Relaxed structures: Cmcm SnSe(010) on P4/nmm BiOF(001)

4 cells of SnSe(010) on 5 of BiOF(001), with [100] along [120]; the film is strained by −1.4% and −2.0% in the plane and +1.0% along its normal. The learned potential PET-MAD placed the film on the substrate, for up to three pairs of terminations. DFT then relaxed up to 6 Å on each side of the interface, with the rest of the substrate held and the rest of the film rigid, and the same atoms of each slab alone.

The interface (30 Bi, 30 F, 30 O, 32 Se and 32 Sn atoms), relaxed in r2SCAN+rVV10:
154
Lattice="3.7289 7.4578 0 -7.4578 3.7289 0 0 0 53.76" pbc="T T F"
F -5.457 3.902 6.828
F -1.728 3.902 6.828
F -5.457 7.631 6.828
F -1.728 7.631 6.828
F 2.001 7.631 6.828
Bi -0.102 1.746 7.652
Bi -3.831 5.475 7.652
Bi -0.102 5.475 7.652
Bi -3.831 9.204 7.652
Bi -0.102 9.204 7.652
O -1.885 1.847 8.96
O -3.744 3.707 8.959
O -0.016 3.707 8.959
O -5.613 5.576 8.96
O -1.885 5.576 8.96
O 1.844 5.576 8.96
O -3.744 7.436 8.959
O -0.016 7.436 8.959
O 3.713 7.435 8.959
O -1.885 9.305 8.96
Bi -5.639 3.669 10.248
Bi -1.91 3.669 10.248
Bi 1.819 3.669 10.248
Bi -1.91 7.398 10.248
Bi 1.819 7.398 10.248
F -3.68 1.938 11.121
F 0.049 1.938 11.121
F -3.68 5.666 11.121
F 0.049 5.666 11.121
F -3.68 9.395 11.121
F -5.593 3.729 13.001
F -1.864 3.729 13.001
F 1.864 3.729 13.001
F -1.864 7.458 13.001
F 1.864 7.458 13.001
Bi -3.729 1.864 13.851
Bi 0 1.864 13.851
Bi -3.729 5.593 13.851
Bi 0 5.593 13.851
Bi -3.729 9.322 13.851
O 0 0 15.148
O -1.864 1.864 15.148
O -3.729 3.729 15.148
O 0 3.729 15.148
O -5.593 5.593 15.148
O -1.864 5.593 15.148
O 1.864 5.593 15.148
O -3.729 7.458 15.148
O 0 7.458 15.148
O -1.864 9.322 15.148
Bi -5.593 3.729 16.445
Bi -1.864 3.729 16.445
Bi 1.864 3.729 16.445
Bi -1.864 7.458 16.445
Bi 1.864 7.458 16.445
F -3.729 1.864 17.295
F 0 1.864 17.295
F -3.729 5.593 17.295
F 0 5.593 17.295
F -3.729 9.322 17.295
F -5.495 3.721 19.167
F -1.823 3.828 19.183
F 1.814 3.859 19.177
F 1.833 7.419 19.181
F -1.782 7.466 19.174
Bi -0.03 1.888 20.046
Bi -3.71 5.591 20.027
Bi 0.003 5.587 20.04
Bi -3.78 9.323 20.036
Bi -0.04 9.32 20.014
O -0.019 0.015 21.282
O -1.868 1.878 21.347
O -3.713 3.757 21.285
O -5.602 5.621 21.253
O -3.734 7.473 21.346
O 0.009 7.484 21.346
O -1.867 9.318 21.284
O -0.028 3.735 21.366
O -1.873 5.621 21.373
O 1.863 5.598 21.36
Bi -5.64 3.721 22.644
Bi -1.948 3.705 22.595
Bi -5.601 7.336 22.637
Bi 1.857 7.406 22.62
Bi -1.852 7.503 22.597
F 0.233 1.819 23.403
F -3.776 2.045 23.396
F -3.965 5.618 23.396
F -3.586 9.518 23.396
F 0.078 5.806 23.465
Sn -1.798 2.105 26.095
Sn -5.512 4.009 26.127
Sn -3.657 7.74 26.089
Sn 0.057 5.842 26.228
Se 0.97 2.993 26.428
Se -2.77 4.868 26.427
Se 2.845 6.738 26.429
Se -0.893 8.61 26.44
Se -1.824 2.072 28.788
Se -5.554 3.936 28.799
Se -3.689 7.665 28.789
Se 0.041 5.801 28.979
Sn 0.99 3.045 29.146
Sn -2.74 4.898 29.142
Sn 2.842 6.77 29.143
Sn -0.891 8.626 29.148
Sn -0.93 3.952 32.029
Sn -4.659 5.817 32.029
Sn 0.934 7.681 32.029
Sn -2.795 9.546 32.029
Se 0.005 1.155 32.323
Se -3.724 3.02 32.323
Se 1.87 4.884 32.323
Se -1.859 6.748 32.323
Se -0.927 3.951 34.758
Se -4.656 5.816 34.758
Se 0.937 7.68 34.758
Se -2.792 9.545 34.758
Sn 0.001 1.154 35.052
Sn -3.728 3.019 35.052
Sn 1.866 4.883 35.052
Sn -1.863 6.747 35.052
Sn -1.863 2.088 37.956
Sn -5.591 3.952 37.956
Sn 0.002 5.817 37.956
Sn -3.727 7.681 37.956
Se 0.937 3.02 38.249
Se -2.792 4.884 38.249
Se 2.802 6.748 38.249
Se -0.927 8.613 38.249
Se -1.859 2.087 40.684
Se -5.588 3.951 40.684
Se 0.005 5.816 40.684
Se -3.724 7.68 40.684
Sn 0.934 3.019 40.978
Sn -2.795 4.883 40.978
Sn 2.798 6.747 40.978
Sn -0.931 8.612 40.978
Sn -1.15 3.874 43.915
Sn -4.879 5.739 43.915
Sn 0.714 7.603 43.915
Sn -3.015 9.468 43.915
Se -0.073 1.115 44.218
Se -3.802 2.979 44.218
Se 1.792 4.844 44.218
Se -1.937 6.708 44.218
Se -1.002 3.92 46.631
Se -4.731 5.784 46.631
Se 0.863 7.649 46.631
Se -2.866 9.513 46.631
Sn -0.179 1.079 46.934
Sn -3.908 2.943 46.934
Sn 1.686 4.808 46.934
Sn -2.043 6.672 46.934

The strained slab of Cmcm SnSe(010) alone (32 Se and 32 Sn atoms), relaxed in r2SCAN+rVV10:
64
Lattice="3.7289 7.4578 0 -7.4578 3.7289 0 0 0 34.56" pbc="T T F"
Sn -2.217 2.001 6.854
Sn -5.948 3.859 6.854
Sn -0.354 5.723 6.855
Sn -4.081 7.595 6.853
Se 0.681 2.971 7.246
Se -3.051 4.838 7.246
Se 2.542 6.702 7.246
Se -1.183 8.565 7.246
Se -2.11 2.04 9.548
Se -5.84 3.903 9.55
Se -3.974 7.634 9.548
Se -0.247 5.768 9.55
Sn 0.587 2.928 9.948
Sn -3.145 4.797 9.948
Sn 2.448 6.661 9.948
Sn -1.277 8.521 9.948
Sn -1.219 3.927 12.816
Sn -4.948 5.791 12.816
Sn 0.646 7.656 12.816
Sn -3.083 9.52 12.816
Se -0.283 1.13 13.111
Se -4.012 2.994 13.111
Se 1.581 4.859 13.111
Se -2.148 6.723 13.111
Se -1.216 3.926 15.545
Se -4.944 5.791 15.545
Se 0.649 7.655 15.545
Se -3.08 9.52 15.545
Sn -0.287 1.129 15.839
Sn -4.016 2.993 15.839
Sn 1.577 4.858 15.839
Sn -2.152 6.722 15.839
Sn -2.151 2.062 18.743
Sn -5.88 3.927 18.743
Sn -0.286 5.791 18.743
Sn -4.015 7.656 18.743
Se 0.649 2.994 19.037
Se -3.08 4.859 19.037
Se 2.513 6.723 19.037
Se -1.215 8.588 19.037
Se -2.148 2.062 21.471
Se -5.877 3.926 21.471
Se -0.283 5.791 21.471
Se -4.012 7.655 21.471
Sn 0.645 2.993 21.765
Sn -3.084 4.858 21.765
Sn 2.51 6.722 21.765
Sn -1.219 8.587 21.765
Sn -1.438 3.849 24.702
Sn -5.167 5.714 24.702
Sn 0.426 7.578 24.702
Sn -3.303 9.443 24.702
Se -0.361 1.089 25.005
Se -4.09 2.954 25.005
Se 1.503 4.818 25.005
Se -2.226 6.683 25.005
Se -1.29 3.894 27.419
Se -5.019 5.759 27.419
Se 0.574 7.623 27.419
Se -3.155 9.488 27.419
Sn -0.467 1.053 27.721
Sn -4.196 2.918 27.721
Sn 1.397 4.782 27.721
Sn -2.332 6.647 27.721
